Relaxed structures: Pd(111) on NaF(001) (rock salt structure)

The metal film is strained to fit the substrate, and the learned potential PET-MAD placed it. DFT then relaxed the substrate's upper half and the film's two nearest planes, with the rest of the film rigid.

The substrate's slab alone (28 F and 28 Na atoms), relaxed in r2SCAN+rVV10:
56
Lattice="3.2319 3.2319 0 -9.6958 12.9278 0 0 0 27.4284" pbc="T T F"
Na 0.001 3.228 5.533
F -1.614 4.845 5.5
F 1.618 4.845 5.5
Na -3.231 6.46 5.533
Na 0.001 6.46 5.533
F -4.846 8.077 5.5
F -1.614 8.077 5.5
Na -6.463 9.692 5.533
Na -3.231 9.692 5.533
F -8.078 11.309 5.5
F -4.846 11.309 5.5
Na -6.463 12.924 5.533
F -8.078 14.54 5.5
Na -6.463 16.156 5.533
F 0 0 7.819
Na 1.616 1.616 7.819
F 0 3.232 7.819
Na -1.616 4.848 7.819
Na 1.616 4.848 7.819
F -3.232 6.464 7.819
F 0 6.464 7.819
Na -4.848 8.08 7.819
Na -1.616 8.08 7.819
F -6.464 9.696 7.819
F -3.232 9.696 7.819
Na -8.08 11.312 7.819
Na -4.848 11.312 7.819
F -6.464 12.928 7.819
Na 0 0 10.105
F 1.616 1.616 10.105
Na 0 3.232 10.105
F -1.616 4.848 10.105
F 1.616 4.848 10.105
Na -3.232 6.464 10.105
Na 0 6.464 10.105
F -4.848 8.08 10.105
F -1.616 8.08 10.105
Na -6.464 9.696 10.105
Na -3.232 9.696 10.105
F -8.08 11.312 10.105
F -4.848 11.312 10.105
Na -6.464 12.928 10.105
F 0 0.001 12.426
Na 1.616 1.617 12.388
F 0 3.233 12.426
Na -1.616 4.849 12.388
Na 1.616 4.849 12.388
F -3.232 6.465 12.426
F 0 6.465 12.426
Na -4.848 8.081 12.388
Na -1.616 8.081 12.388
F -6.464 9.697 12.426
F -3.232 9.697 12.426
Na -8.08 11.313 12.388
Na -4.848 11.313 12.388
F -6.464 12.929 12.426

The strained film alone (44 Pd atoms), relaxed in r2SCAN+rVV10:
44
Lattice="3.2319 3.2319 0 -9.6958 12.9278 0 0 0 27.4284" pbc="T T F"
Pd 0.928 2.839 14.656
Pd -1.129 4.896 14.656
Pd 1.516 5.484 14.656
Pd -3.185 6.953 14.656
Pd -0.541 7.54 14.656
Pd -5.242 9.009 14.656
Pd -2.598 9.597 14.656
Pd -7.299 11.066 14.656
Pd -4.654 11.653 14.656
Pd -9.355 13.123 14.656
Pd -6.711 13.71 14.656
Pd -0.522 3.45 16.901
Pd 2.122 4.037 16.901
Pd -2.579 5.506 16.901
Pd 0.066 6.094 16.901
Pd -4.635 7.563 16.901
Pd -1.991 8.151 16.901
Pd -6.692 9.62 16.901
Pd -4.048 10.207 16.901
Pd -8.749 11.676 16.901
Pd -6.104 12.264 16.901
Pd -8.161 14.321 16.901
Pd 0.067 1.985 19.112
Pd -1.989 4.041 19.112
Pd 0.655 4.629 19.112
Pd -4.046 6.098 19.112
Pd -1.402 6.686 19.112
Pd -6.103 8.155 19.112
Pd -3.458 8.742 19.112
Pd -5.515 10.799 19.112
Pd -7.572 12.856 19.112
Pd -4.927 13.443 19.112
Pd -6.984 15.5 19.112
Pd -1.5 2.474 21.358
Pd 1.145 3.062 21.358
Pd -0.912 5.119 21.358
Pd -2.969 7.175 21.358
Pd -0.324 7.763 21.358
Pd -5.025 9.232 21.358
Pd -2.381 9.82 21.358
Pd -7.082 11.289 21.358
Pd -4.438 11.876 21.358
Pd -9.139 13.345 21.358
Pd -6.494 13.933 21.358
